Relaxed structures: F-43m ZnS(110) on F-43m SiGe(110)

1 cell of ZnS(110) on 1 of SiGe(110), with [1-10] along [1-10]; the film is strained by +3.0% and +3.0% in the plane and −1.9% along its normal. The learned potential PET-MAD placed the film on the substrate, for up to three pairs of terminations. DFT then relaxed up to 6 Å on each side of the interface, with the rest of the substrate held and the rest of the film rigid, and the same atoms of each slab alone.

The interface (12 Ge, 2 H, 10 S, 12 Si and 10 Zn atoms), relaxed in r2SCAN+rVV10:
46
Lattice="3.9106 0 0 0 5.5305 0 0 0 56" pbc="T T F"
H 0.014 0.519 7.293
H 1.962 3.64 7.263
Si 0.007 1.399 8.5
Ge 1.963 2.748 8.515
Ge 0.007 0.002 10.435
Si 1.961 4.153 10.434
Si 0.003 1.384 12.388
Ge 1.959 2.767 12.39
Ge 0 0 14.344
Si 1.955 4.148 14.344
Si 0 1.383 16.299
Ge 1.955 2.765 16.299
Ge 0 0 18.254
Si 1.955 4.148 18.254
Si 0 1.383 20.21
Ge 1.955 2.765 20.21
Ge 0 0 22.165
Si 1.955 4.148 22.165
Si 0 1.383 24.12
Ge 1.955 2.765 24.12
Ge 3.909 0 26.064
Si 1.954 4.146 26.092
Si 3.909 1.367 28.014
Ge 1.954 2.753 28.064
Ge 3.91 0.085 30.017
Si 1.954 4.24 29.962
Zn 3.909 1.646 31.828
S 1.954 3.093 31.901
S 3.908 0.372 33.811
Zn 1.952 4.586 33.767
Zn 3.906 1.806 35.649
S 1.95 3.138 35.62
S 3.904 0.367 37.496
Zn 1.95 4.555 37.496
Zn 3.905 1.79 39.359
S 1.949 3.132 39.358
S 3.904 0.367 41.221
Zn 1.95 4.555 41.221
Zn 3.905 1.79 43.083
S 1.949 3.132 43.083
Zn 1.95 4.56 44.922
S 3.905 0.381 44.959
S 1.949 3.135 46.808
Zn 3.906 1.797 46.874
Zn 1.945 4.94 48.214
S 3.902 0.435 48.744

The strained slab of F-43m ZnS(110) alone (10 S and 10 Zn atoms), relaxed in r2SCAN+rVV10:
20
Lattice="3.9106 0 0 0 5.5305 0 0 0 30.24" pbc="T T F"
S 1.946 3.205 6.665
Zn 3.901 2.186 7.198
Zn 1.948 4.569 8.535
S 3.903 0.377 8.609
Zn 3.903 1.806 10.49
S 1.947 3.155 10.453
S 3.902 0.37 12.327
Zn 1.948 4.559 12.327
Zn 3.903 1.793 14.19
S 1.946 3.136 14.189
S 3.902 0.37 16.051
Zn 1.948 4.559 16.052
Zn 3.903 1.793 17.914
S 1.946 3.136 17.914
S 3.902 0.384 19.789
Zn 1.948 4.564 19.753
S 1.946 3.138 21.638
Zn 3.903 1.801 21.704
Zn 1.943 4.943 23.045
S 3.9 0.438 23.575
